Relaxed surfaces of Nb21Ti2S43 (R3)

Miller indices refer to the conventional cell with roughly a = 8.8 Å, c = 57.9 Å. A slab's termination, or an adsorbate's site, needn't be the most stable one. Unless it was free, the lattice is the bulk crystal's, which may come from another functional.

A (0001) slab (21 Nb, 43 S and 2 Ti atoms, net moment 1.4 μB), relaxed in r2SCAN+rVV10 with the first 30 atoms held:
66
Lattice="8.8462 0 0 -4.4231 7.6611 0 0 0 31.8261" pbc="T T F"
Ti 0 0 12.014
S 1.913 0.364 13.478
S 7.575 1.475 13.478
S 4.423 2.554 13.481
S 1.265 3.656 13.468
S -1.889 4.737 13.468
S 3.782 5.822 13.478
S 0.624 6.929 13.468
Nb 0 0 15.034
Nb 5.634 1.061 15.035
Nb 2.525 2.252 15.035
Nb -0.588 3.334 15.037
Nb 5.111 4.348 15.035
Nb 1.829 5.485 15.037
Nb -1.241 6.503 15.037
S 1.912 0.366 16.593
S 7.573 1.473 16.593
S 4.423 2.554 16.589
S 1.266 3.656 16.607
S -1.89 4.737 16.607
S 3.784 5.822 16.593
S 0.624 6.929 16.607
Ti 0 0 18.038
S 3.814 0.752 19.534
S 0.648 1.814 19.511
S 6.288 2.927 19.534
S 3.167 3.982 19.534
S -3.176 6.193 19.511
S 2.529 7.315 19.511
S 0 5.107 19.658
S 3.796 0.724 7.413
S 6.321 2.925 7.413
S 3.153 4.012 7.413
S 0 5.107 7.411
S 0.647 1.832 7.45
S -3.16 6.184 7.45
S 2.513 7.306 7.45
Nb 0 0 8.946
Nb 5.663 1.142 8.982
Nb 2.581 2.185 8.982
Nb -0.665 3.304 8.971
Nb 5.025 4.333 8.982
Nb 1.894 5.433 8.971
Nb -1.229 6.585 8.971
S 3.795 0.723 10.538
S 0.637 1.82 10.546
S 6.322 2.925 10.538
S 3.152 4.013 10.538
S 0 5.107 10.521
S -3.165 6.199 10.546
S 2.528 7.303 10.546
Nb 0 0 21.111
Nb 5.689 1.119 21.099
Nb 2.547 2.175 21.099
Nb -0.699 3.197 21.096
Nb 5.033 4.367 21.099
Nb 2.004 5.457 21.096
Nb -1.305 6.668 21.096
S 0.637 1.824 22.644
S 0 5.107 22.568
S -3.162 6.198 22.644
S 2.525 7.301 22.644
S 3.805 0.739 22.669
S 6.304 2.926 22.669
S 3.161 3.996 22.669
S 0 5.107 24.508
